Relaxed structures from a DFT study of these cases:
- pentanenitrile adsorbed on bare TiN(100)
- the reaction BuCN → C5H8N* + H* (by C-H scission, with the H going to the surface's N; BuCN = pentanenitrile) on bare TiN(100)
- the reaction BuCN → C5H8N* + H* (by C-H scission, on the surface's metal atoms; BuCN = pentanenitrile) on bare TiN(100)

They can include metastable forms and reference structures, such as a clean host or a free molecule. Learned potentials proposed many of the starting structures, and made any amorphous part.

A slab (C5H9N53Ti52), relaxed in r2SCAN+rVV10 with the first 52 atoms held:
119
Lattice="10.77 0 0 0 10.77 0 0 0 27.5" pbc="T T F"
N 0 0 6
Ti 2.071 0.414 6
N 4.142 0.828 6
Ti 6.214 1.243 6
N 8.285 1.657 6
Ti 10.356 2.071 6
N 1.657 2.485 6
Ti 3.728 2.9 6
N 5.799 3.314 6
Ti 7.87 3.728 6
N 9.942 4.142 6
Ti 1.243 4.557 6
N 3.314 4.971 6
Ti 5.385 5.385 6
N 7.456 5.799 6
Ti 9.527 6.214 6
N 0.828 6.628 6
Ti 2.9 7.042 6
N 4.971 7.456 6
Ti 7.042 7.87 6
N 9.113 8.285 6
Ti 0.414 8.699 6
N 2.485 9.113 6
Ti 4.557 9.527 6
N 6.628 9.942 6
Ti 8.699 10.356 6
Ti 0 0 8.112
N 2.071 0.414 8.112
Ti 4.142 0.828 8.112
N 6.214 1.243 8.112
Ti 8.285 1.657 8.112
N 10.356 2.071 8.112
Ti 1.657 2.485 8.112
N 3.728 2.9 8.112
Ti 5.799 3.314 8.112
N 7.87 3.728 8.112
Ti 9.942 4.142 8.112
N 1.243 4.557 8.112
Ti 3.314 4.971 8.112
N 5.385 5.385 8.112
Ti 7.456 5.799 8.112
N 9.527 6.214 8.112
Ti 0.828 6.628 8.112
N 2.9 7.042 8.112
Ti 4.971 7.456 8.112
N 7.042 7.87 8.112
Ti 9.113 8.285 8.112
N 0.414 8.699 8.112
Ti 2.485 9.113 8.112
N 4.557 9.527 8.112
Ti 6.628 9.942 8.112
N 8.699 10.356 8.112
Ti 2.073 0.413 10.229
N 4.142 0.827 10.237
Ti 6.212 1.243 10.228
N 8.286 1.655 10.241
Ti 10.357 2.067 10.222
N 1.656 2.485 10.241
Ti 3.728 2.897 10.229
N 5.8 3.315 10.239
Ti 7.872 3.733 10.222
N 9.941 4.145 10.242
Ti 1.241 4.556 10.226
N 3.313 4.971 10.241
Ti 5.384 5.386 10.225
N 7.457 5.801 10.243
Ti 9.524 6.234 10.24
N 0.826 6.628 10.244
Ti 2.893 7.043 10.221
N 4.973 7.457 10.244
Ti 7.063 7.873 10.238
N 9.113 8.285 10.239
Ti 0.393 8.695 10.24
N 2.482 9.112 10.242
Ti 4.56 9.529 10.226
N 6.63 9.94 10.236
Ti 8.703 10.335 10.237
N 0 10.768 10.244
Ti 0.002 0.004 12.239
Ti 4.143 0.827 12.238
Ti 8.286 1.661 12.231
Ti 1.656 2.486 12.236
Ti 5.8 3.315 12.232
Ti 9.94 4.143 12.235
Ti 3.315 4.971 12.236
Ti 7.453 5.797 12.237
Ti 0.832 6.624 12.24
Ti 4.967 7.455 12.234
Ti 2.482 9.111 12.234
Ti 6.626 9.943 12.227
Ti 9.124 8.282 12.338
N 2.072 0.415 12.397
N 6.215 1.244 12.387
N 10.357 2.072 12.394
N 3.73 2.9 12.397
N 7.869 3.727 12.395
N 1.244 4.554 12.394
N 5.383 5.384 12.396
N 9.531 6.197 12.385
N 2.901 7.04 12.395
N 7.021 7.866 12.369
N 0.43 8.702 12.388
N 4.557 9.526 12.394
N 8.695 10.376 12.372
N 8.878 8.363 14.524
H 4.297 10.62 14.877
H 6.814 10.665 14.856
H 4.93 1.494 15.083
C 4.866 0.506 15.545
C 8.365 8.516 15.547
H 5.679 8.624 15.74
C 6.251 10.701 15.799
C 6.197 9.311 16.417
H 4.299 0.608 16.474
H 6.822 0.601 16.453
C 7.588 8.736 16.749
H 7.497 7.784 17.279
H 5.623 9.339 17.349
H 8.135 9.421 17.404

A slab (C5H9N53Ti52), relaxed in r2SCAN+rVV10 with the first 52 atoms held:
119
Lattice="10.77 0 0 0 10.77 0 0 0 27.5" pbc="T T F"
N 0 0 6
Ti 2.071 0.414 6
N 4.142 0.828 6
Ti 6.214 1.243 6
N 8.285 1.657 6
Ti 10.356 2.071 6
N 1.657 2.485 6
Ti 3.728 2.9 6
N 5.799 3.314 6
Ti 7.87 3.728 6
N 9.942 4.142 6
Ti 1.243 4.557 6
N 3.314 4.971 6
Ti 5.385 5.385 6
N 7.456 5.799 6
Ti 9.527 6.214 6
N 0.828 6.628 6
Ti 2.9 7.042 6
N 4.971 7.456 6
Ti 7.042 7.87 6
N 9.113 8.285 6
Ti 0.414 8.699 6
N 2.485 9.113 6
Ti 4.557 9.527 6
N 6.628 9.942 6
Ti 8.699 10.356 6
Ti 0 0 8.112
N 2.071 0.414 8.112
Ti 4.142 0.828 8.112
N 6.214 1.243 8.112
Ti 8.285 1.657 8.112
N 10.356 2.071 8.112
Ti 1.657 2.485 8.112
N 3.728 2.9 8.112
Ti 5.799 3.314 8.112
N 7.87 3.728 8.112
Ti 9.942 4.142 8.112
N 1.243 4.557 8.112
Ti 3.314 4.971 8.112
N 5.385 5.385 8.112
Ti 7.456 5.799 8.112
N 9.527 6.214 8.112
Ti 0.828 6.628 8.112
N 2.9 7.042 8.112
Ti 4.971 7.456 8.112
N 7.042 7.87 8.112
Ti 9.113 8.285 8.112
N 0.414 8.699 8.112
Ti 2.485 9.113 8.112
N 4.557 9.527 8.112
Ti 6.628 9.942 8.112
N 8.699 10.356 8.112
Ti 2.072 0.414 10.225
N 4.143 0.828 10.241
Ti 6.216 1.242 10.229
N 8.286 1.654 10.238
Ti 10.354 2.066 10.226
N 1.655 2.485 10.241
Ti 3.728 2.9 10.225
N 5.8 3.315 10.24
Ti 7.871 3.732 10.225
N 9.941 4.145 10.242
Ti 1.242 4.556 10.226
N 3.313 4.972 10.24
Ti 5.385 5.388 10.225
N 7.457 5.801 10.244
Ti 9.523 6.234 10.24
N 0.826 6.627 10.244
Ti 2.894 7.042 10.223
N 4.974 7.458 10.242
Ti 7.064 7.874 10.241
N 9.113 8.285 10.238
Ti 0.393 8.693 10.239
N 2.482 9.112 10.242
Ti 4.561 9.527 10.223
N 6.63 9.94 10.239
Ti 8.702 10.336 10.24
N 0 10.767 10.242
Ti 0.004 0.001 12.234
Ti 4.14 0.828 12.234
Ti 8.287 1.66 12.235
Ti 1.657 2.486 12.236
Ti 5.797 3.315 12.232
Ti 9.941 4.144 12.235
Ti 3.315 4.971 12.235
Ti 7.452 5.796 12.238
Ti 0.833 6.626 12.238
Ti 4.97 7.457 12.235
Ti 2.486 9.112 12.234
Ti 6.624 9.945 12.231
Ti 9.117 8.272 12.34
N 2.073 0.416 12.394
N 6.212 1.244 12.392
N 10.357 2.071 12.396
N 3.728 2.9 12.395
N 7.868 3.728 12.396
N 1.244 4.554 12.393
N 5.383 5.384 12.394
N 9.531 6.196 12.386
N 2.901 7.041 12.394
N 7.024 7.866 12.38
N 0.433 8.702 12.381
N 4.556 9.529 12.395
N 8.695 10.376 12.371
N 9.065 8.417 14.522
H 7.612 2.006 14.854
H 6.904 10.342 14.876
H 8.94 0.909 15.244
C 7.976 1.288 15.596
C 8.929 8.777 15.611
C 6.964 0.169 15.794
H 5.965 0.589 15.94
H 8.148 1.846 16.522
C 8.676 9.374 16.904
H 6.528 9.212 17.002
C 7.272 10.01 16.964
H 9.449 10.131 17.072
H 8.792 8.62 17.687
H 7.21 10.558 17.909

A slab (C5H9N53Ti52), relaxed in r2SCAN+rVV10 with the first 52 atoms held:
119
Lattice="10.77 0 0 0 10.77 0 0 0 27.5" pbc="T T F"
N 0 0 6
Ti 2.071 0.414 6
N 4.142 0.828 6
Ti 6.214 1.243 6
N 8.285 1.657 6
Ti 10.356 2.071 6
N 1.657 2.485 6
Ti 3.728 2.9 6
N 5.799 3.314 6
Ti 7.87 3.728 6
N 9.942 4.142 6
Ti 1.243 4.557 6
N 3.314 4.971 6
Ti 5.385 5.385 6
N 7.456 5.799 6
Ti 9.527 6.214 6
N 0.828 6.628 6
Ti 2.9 7.042 6
N 4.971 7.456 6
Ti 7.042 7.87 6
N 9.113 8.285 6
Ti 0.414 8.699 6
N 2.485 9.113 6
Ti 4.557 9.527 6
N 6.628 9.942 6
Ti 8.699 10.356 6
Ti 0 0 8.112
N 2.071 0.414 8.112
Ti 4.142 0.828 8.112
N 6.214 1.243 8.112
Ti 8.285 1.657 8.112
N 10.356 2.071 8.112
Ti 1.657 2.485 8.112
N 3.728 2.9 8.112
Ti 5.799 3.314 8.112
N 7.87 3.728 8.112
Ti 9.942 4.142 8.112
N 1.243 4.557 8.112
Ti 3.314 4.971 8.112
N 5.385 5.385 8.112
Ti 7.456 5.799 8.112
N 9.527 6.214 8.112
Ti 0.828 6.628 8.112
N 2.9 7.042 8.112
Ti 4.971 7.456 8.112
N 7.042 7.87 8.112
Ti 9.113 8.285 8.112
N 0.414 8.699 8.112
Ti 2.485 9.113 8.112
N 4.557 9.527 8.112
Ti 6.628 9.942 8.112
N 8.699 10.356 8.112
Ti 2.072 0.413 10.227
N 4.143 0.828 10.241
Ti 6.214 1.243 10.226
N 8.285 1.654 10.242
Ti 10.355 2.066 10.223
N 1.656 2.485 10.24
Ti 3.728 2.899 10.225
N 5.8 3.315 10.24
Ti 7.87 3.733 10.223
N 9.941 4.145 10.242
Ti 1.243 4.556 10.226
N 3.314 4.971 10.241
Ti 5.386 5.386 10.227
N 7.456 5.801 10.244
Ti 9.521 6.235 10.238
N 0.826 6.627 10.242
Ti 2.896 7.043 10.225
N 4.975 7.457 10.241
Ti 7.063 7.874 10.241
N 9.113 8.285 10.238
Ti 0.394 8.694 10.238
N 2.483 9.112 10.238
Ti 4.562 9.527 10.223
N 6.63 9.941 10.244
Ti 8.702 10.334 10.239
N 0 10.768 10.242
Ti 0.002 0.004 12.234
Ti 4.141 0.83 12.235
Ti 8.285 1.659 12.234
Ti 1.656 2.486 12.236
Ti 5.799 3.313 12.236
Ti 9.941 4.141 12.234
Ti 3.316 4.969 12.235
Ti 7.454 5.795 12.239
Ti 0.83 6.624 12.232
Ti 4.972 7.458 12.235
Ti 2.489 9.113 12.229
Ti 6.625 9.945 12.239
Ti 9.102 8.284 12.34
N 2.072 0.415 12.397
N 6.213 1.245 12.395
N 10.356 2.072 12.393
N 3.728 2.9 12.394
N 7.869 3.727 12.393
N 1.244 4.554 12.395
N 5.383 5.384 12.395
N 9.531 6.195 12.378
N 2.899 7.041 12.395
N 7.025 7.867 12.388
N 0.434 8.703 12.368
N 4.555 9.529 12.393
N 8.695 10.373 12.382
N 9.3 8.26 14.526
H 1.449 8.89 14.908
H 3.918 9.172 15.199
H 3.489 7.467 15.288
C 9.725 8.213 15.598
C 3.371 8.432 15.788
C 1.898 8.8 15.907
H 1.183 6.79 16.217
H 1.794 9.784 16.378
C 1.111 7.768 16.705
H 3.841 8.366 16.772
C 10.395 8.133 16.878
H 10.297 9.1 17.382
H 9.881 7.392 17.497
H 1.542 7.658 17.704

A slab (C5H9N53Ti52), relaxed in r2SCAN+rVV10 with the first 52 atoms held:
119
Lattice="10.77 0 0 0 10.77 0 0 0 27.5" pbc="T T F"
N 0 0 6
Ti 2.071 0.414 6
N 4.142 0.828 6
Ti 6.214 1.243 6
N 8.285 1.657 6
Ti 10.356 2.071 6
N 1.657 2.485 6
Ti 3.728 2.9 6
N 5.799 3.314 6
Ti 7.87 3.728 6
N 9.942 4.142 6
Ti 1.243 4.557 6
N 3.314 4.971 6
Ti 5.385 5.385 6
N 7.456 5.799 6
Ti 9.527 6.214 6
N 0.828 6.628 6
Ti 2.9 7.042 6
N 4.971 7.456 6
Ti 7.042 7.87 6
N 9.113 8.285 6
Ti 0.414 8.699 6
N 2.485 9.113 6
Ti 4.557 9.527 6
N 6.628 9.942 6
Ti 8.699 10.356 6
Ti 0 0 8.112
N 2.071 0.414 8.112
Ti 4.142 0.828 8.112
N 6.214 1.243 8.112
Ti 8.285 1.657 8.112
N 10.356 2.071 8.112
Ti 1.657 2.485 8.112
N 3.728 2.9 8.112
Ti 5.799 3.314 8.112
N 7.87 3.728 8.112
Ti 9.942 4.142 8.112
N 1.243 4.557 8.112
Ti 3.314 4.971 8.112
N 5.385 5.385 8.112
Ti 7.456 5.799 8.112
N 9.527 6.214 8.112
Ti 0.828 6.628 8.112
N 2.9 7.042 8.112
Ti 4.971 7.456 8.112
N 7.042 7.87 8.112
Ti 9.113 8.285 8.112
N 0.414 8.699 8.112
Ti 2.485 9.113 8.112
N 4.557 9.527 8.112
Ti 6.628 9.942 8.112
N 8.699 10.356 8.112
Ti 2.072 0.413 10.226
N 4.143 0.827 10.241
Ti 6.215 1.243 10.227
N 8.285 1.654 10.24
Ti 10.355 2.067 10.225
N 1.656 2.485 10.24
Ti 3.729 2.9 10.226
N 5.8 3.315 10.241
Ti 7.871 3.733 10.223
N 9.941 4.146 10.242
Ti 1.242 4.557 10.226
N 3.313 4.972 10.24
Ti 5.385 5.386 10.226
N 7.456 5.801 10.244
Ti 9.523 6.235 10.24
N 0.826 6.628 10.244
Ti 2.895 7.042 10.222
N 4.974 7.457 10.242
Ti 7.063 7.873 10.239
N 9.113 8.285 10.238
Ti 0.393 8.694 10.24
N 2.482 9.112 10.242
Ti 4.561 9.527 10.222
N 6.63 9.941 10.242
Ti 8.703 10.335 10.239
N 0 10.767 10.24
Ti 0.005 0.002 12.232
Ti 4.141 0.828 12.236
Ti 8.285 1.66 12.232
Ti 1.659 2.487 12.234
Ti 5.799 3.313 12.236
Ti 9.941 4.144 12.234
Ti 3.315 4.971 12.235
Ti 7.453 5.795 12.239
Ti 0.833 6.625 12.239
Ti 4.97 7.457 12.235
Ti 2.487 9.112 12.234
Ti 6.623 9.944 12.235
Ti 9.112 8.274 12.339
N 2.073 0.415 12.396
N 6.213 1.243 12.397
N 10.356 2.071 12.393
N 3.728 2.9 12.394
N 7.869 3.727 12.396
N 1.244 4.555 12.395
N 5.383 5.384 12.394
N 9.531 6.196 12.386
N 2.901 7.041 12.393
N 7.024 7.866 12.381
N 0.433 8.703 12.38
N 4.556 9.528 12.393
N 8.695 10.376 12.369
N 9.107 8.438 14.524
H 8.722 0.556 14.828
H 0.028 1.936 15.142
H 0.277 0.271 15.635
C 9.112 8.808 15.617
C 8.987 0.969 15.811
C 10.493 1.185 15.872
H 8.47 1.93 15.892
H 7.366 10.675 16.75
C 8.44 0.042 16.893
H 0.041 1.522 16.864
C 9.116 9.425 16.926
H 10.157 9.512 17.251
H 8.611 8.768 17.639
H 8.581 0.489 17.883

A slab (C5H9N53Ti52), relaxed in r2SCAN+rVV10 with the first 52 atoms held:
119
Lattice="10.77 0 0 0 10.77 0 0 0 27.5" pbc="T T F"
N 0 0 6
Ti 2.071 0.414 6
N 4.142 0.828 6
Ti 6.214 1.243 6
N 8.285 1.657 6
Ti 10.356 2.071 6
N 1.657 2.485 6
Ti 3.728 2.9 6
N 5.799 3.314 6
Ti 7.87 3.728 6
N 9.942 4.142 6
Ti 1.243 4.557 6
N 3.314 4.971 6
Ti 5.385 5.385 6
N 7.456 5.799 6
Ti 9.527 6.214 6
N 0.828 6.628 6
Ti 2.9 7.042 6
N 4.971 7.456 6
Ti 7.042 7.87 6
N 9.113 8.285 6
Ti 0.414 8.699 6
N 2.485 9.113 6
Ti 4.557 9.527 6
N 6.628 9.942 6
Ti 8.699 10.356 6
Ti 0 0 8.112
N 2.071 0.414 8.112
Ti 4.142 0.828 8.112
N 6.214 1.243 8.112
Ti 8.285 1.657 8.112
N 10.356 2.071 8.112
Ti 1.657 2.485 8.112
N 3.728 2.9 8.112
Ti 5.799 3.314 8.112
N 7.87 3.728 8.112
Ti 9.942 4.142 8.112
N 1.243 4.557 8.112
Ti 3.314 4.971 8.112
N 5.385 5.385 8.112
Ti 7.456 5.799 8.112
N 9.527 6.214 8.112
Ti 0.828 6.628 8.112
N 2.9 7.042 8.112
Ti 4.971 7.456 8.112
N 7.042 7.87 8.112
Ti 9.113 8.285 8.112
N 0.414 8.699 8.112
Ti 2.485 9.113 8.112
N 4.557 9.527 8.112
Ti 6.628 9.942 8.112
N 8.699 10.356 8.112
Ti 2.072 0.413 10.226
N 4.142 0.828 10.241
Ti 6.215 1.243 10.226
N 8.286 1.654 10.242
Ti 10.356 2.066 10.223
N 1.656 2.485 10.24
Ti 3.728 2.899 10.225
N 5.8 3.314 10.241
Ti 7.87 3.733 10.223
N 9.941 4.145 10.243
Ti 1.242 4.556 10.226
N 3.313 4.971 10.24
Ti 5.385 5.386 10.228
N 7.457 5.801 10.243
Ti 9.523 6.235 10.239
N 0.826 6.627 10.244
Ti 2.893 7.042 10.223
N 4.974 7.457 10.239
Ti 7.065 7.874 10.24
N 9.113 8.285 10.238
Ti 0.394 8.694 10.24
N 2.482 9.112 10.241
Ti 4.56 9.527 10.223
N 6.63 9.941 10.241
Ti 8.704 10.335 10.239
N 0 10.768 10.244
Ti 0.003 0.004 12.239
Ti 4.141 0.828 12.235
Ti 8.285 1.659 12.234
Ti 1.657 2.486 12.235
Ti 5.799 3.312 12.236
Ti 9.94 4.141 12.234
Ti 3.315 4.969 12.235
Ti 7.453 5.796 12.236
Ti 0.831 6.624 12.238
Ti 4.967 7.456 12.229
Ti 2.484 9.112 12.233
Ti 6.625 9.945 12.233
Ti 9.125 8.287 12.339
N 2.073 0.416 12.395
N 6.213 1.244 12.395
N 10.357 2.072 12.394
N 3.728 2.899 12.394
N 7.87 3.727 12.394
N 1.244 4.554 12.394
N 5.383 5.384 12.4
N 9.532 6.195 12.38
N 2.901 7.04 12.391
N 7.021 7.866 12.374
N 0.432 8.702 12.386
N 4.556 9.528 12.392
N 8.695 10.374 12.38
N 8.957 8.234 14.522
H 6.071 8.857 14.972
H 4.04 7.4 15.173
H 3.614 9.106 15.262
C 8.551 8.118 15.596
C 4.153 8.307 15.775
C 5.62 8.67 15.955
H 6.342 6.645 16.084
H 5.708 9.605 16.521
C 6.405 7.574 16.661
H 3.667 8.128 16.737
C 7.888 7.932 16.87
H 8.408 7.146 17.425
H 7.978 8.855 17.451
H 5.971 7.371 17.645

A slab (C5H9N53Ti52), relaxed in r2SCAN+rVV10 with the first 52 atoms held:
119
Lattice="10.77 0 0 0 10.77 0 0 0 27.5" pbc="T T F"
N 0 0 6
Ti 2.071 0.414 6
N 4.142 0.828 6
Ti 6.214 1.243 6
N 8.285 1.657 6
Ti 10.356 2.071 6
N 1.657 2.485 6
Ti 3.728 2.9 6
N 5.799 3.314 6
Ti 7.87 3.728 6
N 9.942 4.142 6
Ti 1.243 4.557 6
N 3.314 4.971 6
Ti 5.385 5.385 6
N 7.456 5.799 6
Ti 9.527 6.214 6
N 0.828 6.628 6
Ti 2.9 7.042 6
N 4.971 7.456 6
Ti 7.042 7.87 6
N 9.113 8.285 6
Ti 0.414 8.699 6
N 2.485 9.113 6
Ti 4.557 9.527 6
N 6.628 9.942 6
Ti 8.699 10.356 6
Ti 0 0 8.112
N 2.071 0.414 8.112
Ti 4.142 0.828 8.112
N 6.214 1.243 8.112
Ti 8.285 1.657 8.112
N 10.356 2.071 8.112
Ti 1.657 2.485 8.112
N 3.728 2.9 8.112
Ti 5.799 3.314 8.112
N 7.87 3.728 8.112
Ti 9.942 4.142 8.112
N 1.243 4.557 8.112
Ti 3.314 4.971 8.112
N 5.385 5.385 8.112
Ti 7.456 5.799 8.112
N 9.527 6.214 8.112
Ti 0.828 6.628 8.112
N 2.9 7.042 8.112
Ti 4.971 7.456 8.112
N 7.042 7.87 8.112
Ti 9.113 8.285 8.112
N 0.414 8.699 8.112
Ti 2.485 9.113 8.112
N 4.557 9.527 8.112
Ti 6.628 9.942 8.112
N 8.699 10.356 8.112
Ti 2.069 0.417 10.219
N 4.141 0.83 10.237
Ti 6.208 1.265 10.234
N 8.283 1.66 10.237
Ti 10.353 2.068 10.217
N 1.66 2.486 10.235
Ti 3.749 2.909 10.236
Ti 7.842 3.743 10.235
N 9.938 4.139 10.238
Ti 1.25 4.556 10.226
N 3.319 4.973 10.236
Ti 5.398 5.375 10.224
Ti 9.509 6.208 10.234
N 0.825 6.627 10.235
Ti 2.908 7.041 10.226
N 4.974 7.455 10.237
Ti 7.044 7.843 10.236
N 9.112 8.282 10.239
Ti 0.413 8.699 10.217
N 2.485 9.114 10.236
Ti 4.558 9.529 10.226
N 6.629 9.942 10.237
Ti 8.7 10.35 10.213
N 10.769 10.768 10.234
N 5.797 3.317 10.26
N 7.455 5.796 10.268
Ti 4.129 0.806 12.237
Ti 8.312 1.646 12.225
Ti 1.65 2.464 12.231
Ti 9.968 4.126 12.232
Ti 3.204 4.957 12.22
Ti 0.803 6.64 12.23
Ti 4.954 7.568 12.219
Ti 9.114 8.304 12.237
Ti 2.466 9.117 12.231
Ti 6.641 9.963 12.228
Ti 0.001 10.766 12.23
N 7.894 3.704 12.323
N 2.066 0.413 12.388
N 6.224 1.224 12.396
N 10.357 2.062 12.387
N 3.717 2.9 12.363
Ti 5.821 3.198 12.36
N 1.234 4.551 12.404
N 5.34 5.4 12.447
Ti 7.578 5.823 12.362
N 9.547 6.221 12.397
N 2.898 7.045 12.388
N 7.039 7.88 12.379
N 0.416 8.705 12.386
N 4.55 9.537 12.402
N 8.707 10.353 12.384
H 5.374 5.478 13.467
H 4.125 1.54 14.611
N 7.365 5.522 14.596
C 5.985 3.379 14.8
C 6.762 4.525 14.793
H 3.946 4.106 14.91
H 6.557 2.487 15.063
H 1.95 2.699 15.1
C 4.615 3.44 15.476
C 3.968 2.063 15.565
H 2.035 1.129 15.912
C 2.481 2.124 15.869
H 4.49 1.464 16.318
H 4.673 3.865 16.486
H 2.292 2.622 16.822

A slab (C5H9N53Ti52), relaxed in r2SCAN+rVV10 with the first 52 atoms held:
119
Lattice="10.77 0 0 0 10.77 0 0 0 27.5" pbc="T T F"
N 0 0 6
Ti 2.071 0.414 6
N 4.142 0.828 6
Ti 6.214 1.243 6
N 8.285 1.657 6
Ti 10.356 2.071 6
N 1.657 2.485 6
Ti 3.728 2.9 6
N 5.799 3.314 6
Ti 7.87 3.728 6
N 9.942 4.142 6
Ti 1.243 4.557 6
N 3.314 4.971 6
Ti 5.385 5.385 6
N 7.456 5.799 6
Ti 9.527 6.214 6
N 0.828 6.628 6
Ti 2.9 7.042 6
N 4.971 7.456 6
Ti 7.042 7.87 6
N 9.113 8.285 6
Ti 0.414 8.699 6
N 2.485 9.113 6
Ti 4.557 9.527 6
N 6.628 9.942 6
Ti 8.699 10.356 6
Ti 0 0 8.112
N 2.071 0.414 8.112
Ti 4.142 0.828 8.112
N 6.214 1.243 8.112
Ti 8.285 1.657 8.112
N 10.356 2.071 8.112
Ti 1.657 2.485 8.112
N 3.728 2.9 8.112
Ti 5.799 3.314 8.112
N 7.87 3.728 8.112
Ti 9.942 4.142 8.112
N 1.243 4.557 8.112
Ti 3.314 4.971 8.112
N 5.385 5.385 8.112
Ti 7.456 5.799 8.112
N 9.527 6.214 8.112
Ti 0.828 6.628 8.112
N 2.9 7.042 8.112
Ti 4.971 7.456 8.112
N 7.042 7.87 8.112
Ti 9.113 8.285 8.112
N 0.414 8.699 8.112
Ti 2.485 9.113 8.112
N 4.557 9.527 8.112
Ti 6.628 9.942 8.112
N 8.699 10.356 8.112
N 10.769 0.005 10.249
Ti 2.061 0.444 10.226
N 4.143 0.83 10.243
Ti 6.227 1.247 10.235
Ti 10.366 2.093 10.246
N 1.654 2.485 10.237
Ti 3.698 2.893 10.222
N 5.799 3.313 10.243
Ti 7.9 3.711 10.228
Ti 1.229 4.524 10.241
N 3.309 4.965 10.244
Ti 5.386 5.382 10.227
N 7.459 5.796 10.239
Ti 9.537 6.192 10.229
N 0.829 6.62 10.243
Ti 2.894 7.033 10.229
N 4.969 7.455 10.239
Ti 7.044 7.879 10.225
N 9.115 8.287 10.242
Ti 0.414 8.697 10.229
N 2.482 9.117 10.242
Ti 4.555 9.529 10.228
N 6.629 9.945 10.243
Ti 8.697 10.383 10.232
N 8.29 1.66 10.266
N 9.943 4.142 10.257
Ti 4.14 0.829 12.239
Ti 5.803 3.313 12.23
Ti 3.316 4.965 12.24
Ti 7.447 5.808 12.224
Ti 0.828 6.631 12.248
Ti 4.967 7.456 12.235
Ti 9.115 8.288 12.234
Ti 2.484 9.108 12.233
Ti 6.628 9.944 12.242
Ti 0.003 10.768 12.247
N 10.374 2.065 12.327
N 7.845 3.748 12.313
N 2.076 0.397 12.354
N 6.204 1.242 12.377
Ti 8.28 1.637 12.389
N 3.74 2.901 12.351
Ti 9.939 4.159 12.391
N 1.246 4.56 12.367
N 5.384 5.385 12.388
N 9.52 6.227 12.356
N 2.902 7.04 12.388
N 7.04 7.872 12.388
N 0.416 8.698 12.389
N 4.554 9.525 12.387
N 8.701 10.347 12.372
Ti 1.662 2.477 12.457
H 1.736 2.398 14.208
H 0.942 5.989 14.524
N 8.45 1.857 14.574
C 8.983 2.895 14.749
C 9.558 4.158 14.753
H 8.755 4.898 14.845
H 9.436 6.956 15.043
H 0.765 3.749 15.481
C 0.497 5.886 15.528
C 10.732 4.462 15.678
H 10.707 7.976 15.716
C 10.247 6.988 15.777
H 1.339 6.01 16.216
H 10.43 4.332 16.727
H 9.8 6.886 16.769
